Relaxed crystal structures

CuMgAuO2 (P4/mmm), relaxed in r2SCAN:
{"group": "P4/mmm", "cell": {"a": 2.835, "c": 15.263}, "sites": [["Cu", "2g", 0, 0, 0.1767], ["Mg", "2h", 0.5, 0.5, 0.3327], ["Au", "1a", 0, 0, 0], ["Au", "1b", 0, 0, 0.5], ["O", "2g", 0, 0, 0.3606], ["O", "2h", 0.5, 0.5, 0.2014]]}

CuMgAuO2 (Cccm), relaxed in r2SCAN:
{"group": "Cccm", "cell": {"a": 5.911, "b": 10.257, "c": 5.859}, "sites": [["Mg", "4a", 0, 0, 0.25], ["Au", "4d", 0.5, 0, 0], ["Cu", "4e", 0.25, 0.25, 0], ["O", "8l", 0.1779, 0.079, 0]]}

CuMgAuO2 (Pmm2), relaxed in r2SCAN:
{"group": "Pmm2", "cell": {"a": 2.921, "b": 2.935, "c": 108.587}, "sites": [["O", "1a", 0, 0, 0], ["Cu", "1c", 0.5, 0, 0.0109], ["O", "1a", 0, 0, 0.0226], ["Cu", "1b", 0, 0.5, 0.0345], ["O", "1a", 0, 0, 0.0462], ["Cu", "1c", 0.5, 0, 0.0579], ["O", "1a", 0, 0, 0.0697], ["Cu", "1b", 0, 0.5, 0.0816], ["O", "1a", 0, 0, 0.0933], ["Cu", "1c", 0.5, 0, 0.105], ["O", "1a", 0, 0, 0.1168], ["Cu", "1b", 0, 0.5, 0.1287], ["O", "1a", 0, 0, 0.1404], ["Cu", "1c", 0.5, 0, 0.1521], ["O", "1a", 0, 0, 0.1639], ["Cu", "1b", 0, 0.5, 0.1757], ["O", "1a", 0, 0, 0.1874], ["Cu", "1c", 0.5, 0, 0.1992], ["O", "1a", 0, 0, 0.211], ["Cu", "1b", 0, 0.5, 0.2228], ["O", "1a", 0, 0, 0.2345], ["Cu", "1c", 0.5, 0, 0.2463], ["O", "1a", 0, 0, 0.2581], ["Cu", "1b", 0, 0.5, 0.2699], ["O", "1a", 0, 0, 0.2816], ["Cu", "1c", 0.5, 0, 0.2934], ["O", "1a", 0, 0, 0.3052], ["Cu", "1b", 0, 0.5, 0.317], ["O", "1a", 0, 0, 0.3287], ["Cu", "1c", 0.5, 0, 0.3405], ["O", "1a", 0, 0, 0.3523], ["Cu", "1b", 0, 0.5, 0.3638], ["O", "1b", 0, 0.5, 0.3828], ["Mg", "1c", 0.5, 0, 0.3826], ["O", "1c", 0.5, 0, 0.4022], ["Mg", "1b", 0, 0.5, 0.4025], ["O", "1b", 0, 0.5, 0.4218], ["Mg", "1c", 0.5, 0, 0.422], ["O", "1c", 0.5, 0, 0.4413], ["Mg", "1b", 0, 0.5, 0.4416], ["O", "1b", 0, 0.5, 0.4609], ["Mg", "1c", 0.5, 0, 0.4612], ["O", "1c", 0.5, 0, 0.4805], ["Mg", "1b", 0, 0.5, 0.4807], ["O", "1b", 0, 0.5, 0.5], ["Mg", "1c", 0.5, 0, 0.5003], ["O", "1c", 0.5, 0, 0.5196], ["Mg", "1b", 0, 0.5, 0.5199], ["O", "1b", 0, 0.5, 0.5392], ["Mg", "1c", 0.5, 0, 0.5394], ["O", "1c", 0.5, 0, 0.5587], ["Mg", "1b", 0, 0.5, 0.559], ["O", "1b", 0, 0.5, 0.5783], ["Mg", "1c", 0.5, 0, 0.5786], ["O", "1c", 0.5, 0, 0.5979], ["Mg", "1b", 0, 0.5, 0.5981], ["O", "1b", 0, 0.5, 0.6174], ["Mg", "1c", 0.5, 0, 0.6177], ["O", "1c", 0.5, 0, 0.637], ["Mg", "1b", 0, 0.5, 0.6373], ["O", "1b", 0, 0.5, 0.6566], ["Mg", "1c", 0.5, 0, 0.6568], ["O", "1c", 0.5, 0, 0.6761], ["Mg", "1b", 0, 0.5, 0.6766], ["Au", "1c", 0.5, 0, 0.7016], ["Au", "1b", 0, 0.5, 0.7202], ["Au", "1c", 0.5, 0, 0.739], ["Au", "1b", 0, 0.5, 0.7579], ["Au", "1c", 0.5, 0, 0.7767], ["Au", "1b", 0, 0.5, 0.7956], ["Au", "1c", 0.5, 0, 0.8145], ["Au", "1b", 0, 0.5, 0.8334], ["Au", "1c", 0.5, 0, 0.8522], ["Au", "1b", 0, 0.5, 0.8711], ["Au", "1c", 0.5, 0, 0.89], ["Au", "1b", 0, 0.5, 0.9088], ["Au", "1c", 0.5, 0, 0.9277], ["Au", "1b", 0, 0.5, 0.9465], ["Au", "1c", 0.5, 0, 0.9653], ["Au", "1b", 0, 0.5, 0.9837]]}

CuMgO2 (C2), relaxed in r2SCAN:
{"group": "C2", "cell": {"a": 5.01, "b": 3.067, "c": 19.965, "beta": 91.64}, "sites": [["Cu", "4c", 0.1524, 0, 0.3069], ["Cu", "4c", 0.2183, 0.5144, 0.4356], ["Mg", "4c", 0.0147, 0.6463, 0.1826], ["Mg", "4c", 0.1616, 0.1475, 0.9392], ["O", "2a", 0, 0.6475, 0], ["O", "2b", 0, 0.2103, 0.5], ["O", "4c", 0.0632, 0.3166, 0.6289], ["O", "4c", 0.1394, 0.1636, 0.7588], ["O", "4c", 0.1768, 0.1475, 0.1216]]}

CuMgAuO2 (Amm2), relaxed in r2SCAN:
{"group": "Amm2", "cell": {"a": 2.922, "b": 2.931, "c": 217.705}, "sites": [["Cu", "2a", 0, 0.5, 0], ["O", "2a", 0, 0, 0.0059], ["Cu", "2b", 0.5, 0, 0.0117], ["O", "2a", 0, 0, 0.0175], ["Cu", "2a", 0, 0.5, 0.0234], ["O", "2a", 0, 0, 0.0293], ["Cu", "2b", 0.5, 0, 0.0351], ["O", "2a", 0, 0, 0.041], ["Cu", "2a", 0, 0.5, 0.0469], ["O", "2a", 0, 0, 0.0528], ["Cu", "2b", 0.5, 0, 0.0586], ["O", "2a", 0, 0, 0.0645], ["Cu", "2a", 0, 0.5, 0.0704], ["O", "2a", 0, 0, 0.0763], ["Cu", "2b", 0.5, 0, 0.0821], ["O", "2a", 0, 0, 0.088], ["Cu", "2a", 0, 0.5, 0.0939], ["O", "2a", 0, 0, 0.0998], ["Cu", "2b", 0.5, 0, 0.1056], ["O", "2a", 0, 0, 0.1115], ["Cu", "2a", 0, 0.5, 0.1174], ["O", "2a", 0, 0, 0.1233], ["Cu", "2b", 0.5, 0, 0.1291], ["O", "2a", 0, 0, 0.135], ["Cu", "2a", 0, 0.5, 0.1409], ["O", "2a", 0, 0, 0.1467], ["Cu", "2b", 0.5, 0, 0.1526], ["O", "2a", 0, 0, 0.1585], ["Cu", "2a", 0, 0.5, 0.1644], ["O", "2a", 0, 0, 0.1703], ["Cu", "2b", 0.5, 0, 0.1761], ["O", "2a", 0, 0, 0.1815], ["Au", "2a", 0, 0, 0.1906], ["O", "2a", 0, 0, 0.2011], ["Mg", "2b", 0.5, 0.5, 0.2008], ["O", "2b", 0.5, 0.5, 0.2107], ["Mg", "2a", 0, 0, 0.2109], ["O", "2a", 0, 0, 0.2205], ["Mg", "2b", 0.5, 0.5, 0.2206], ["O", "2b", 0.5, 0.5, 0.2302], ["Mg", "2a", 0, 0, 0.2304], ["O", "2a", 0, 0, 0.24], ["Mg", "2b", 0.5, 0.5, 0.2401], ["O", "2b", 0.5, 0.5, 0.2498], ["Mg", "2a", 0, 0, 0.2499], ["O", "2a", 0, 0, 0.2595], ["Mg", "2b", 0.5, 0.5, 0.2596], ["O", "2b", 0.5, 0.5, 0.2693], ["Mg", "2a", 0, 0, 0.2694], ["O", "2a", 0, 0, 0.279], ["Mg", "2b", 0.5, 0.5, 0.2791], ["O", "2b", 0.5, 0.5, 0.2888], ["Mg", "2a", 0, 0, 0.2889], ["O", "2a", 0, 0, 0.2985], ["Mg", "2b", 0.5, 0.5, 0.2987], ["O", "2b", 0.5, 0.5, 0.3083], ["Mg", "2a", 0, 0, 0.3084], ["O", "2a", 0, 0, 0.3181], ["Mg", "2b", 0.5, 0.5, 0.3182], ["O", "2b", 0.5, 0.5, 0.3278], ["Mg", "2a", 0, 0, 0.3279], ["O", "2a", 0, 0, 0.3376], ["Mg", "2b", 0.5, 0.5, 0.3377], ["O", "2b", 0.5, 0.5, 0.3473], ["Mg", "2a", 0, 0, 0.3476], ["Au", "2b", 0.5, 0.5, 0.36], ["Au", "2a", 0, 0, 0.3693], ["Au", "2b", 0.5, 0.5, 0.3788], ["Au", "2a", 0, 0, 0.3882], ["Au", "2b", 0.5, 0.5, 0.3976], ["Au", "2a", 0, 0, 0.4071], ["Au", "2b", 0.5, 0.5, 0.4165], ["Au", "2a", 0, 0, 0.4259], ["Au", "2b", 0.5, 0.5, 0.4354], ["Au", "2a", 0, 0, 0.4448], ["Au", "2b", 0.5, 0.5, 0.4542], ["Au", "2a", 0, 0, 0.4637], ["Au", "2b", 0.5, 0.5, 0.4731], ["Au", "2a", 0, 0, 0.4825], ["Au", "2b", 0.5, 0.5, 0.4921]]}

CuMgAuO2 (P21/c), relaxed in r2SCAN:
{"group": "P2_1/c", "cell": {"a": 49.082, "b": 3.015, "c": 6.017, "beta": 91.59}, "sites": [["Cu", "4e", 0.0631, 0.25, 0.3893], ["Cu", "4e", 0.1468, 0.25, 0.4083], ["Cu", "4e", 0.2305, 0.25, 0.4273], ["Cu", "4e", 0.3163, 0.2455, 0.4485], ["Mg", "4e", 0.0219, 0.7452, 0.13], ["Mg", "4e", 0.105, 0.7497, 0.6488], ["Mg", "4e", 0.1886, 0.7396, 0.6678], ["Mg", "4e", 0.2723, 0.749, 0.1869], ["Au", "4e", 0.3618, 0.7349, 0.5801], ["Au", "4e", 0.4009, 0.2484, 0.8489], ["Au", "4e", 0.4406, 0.7483, 0.6111], ["Au", "4e", 0.4802, 0.2497, 0.8705], ["O", "4e", 0.021, 0.2499, 0.3797], ["O", "4e", 0.0634, 0.661, 0.1394], ["O", "4e", 0.1049, 0.25, 0.3988], ["O", "4e", 0.1467, 0.6592, 0.6583], ["O", "4e", 0.1887, 0.25, 0.4178], ["O", "4e", 0.2302, 0.6571, 0.6773], ["O", "4e", 0.2715, 0.2495, 0.4368], ["O", "4e", 0.3142, 0.6336, 0.1998]]}
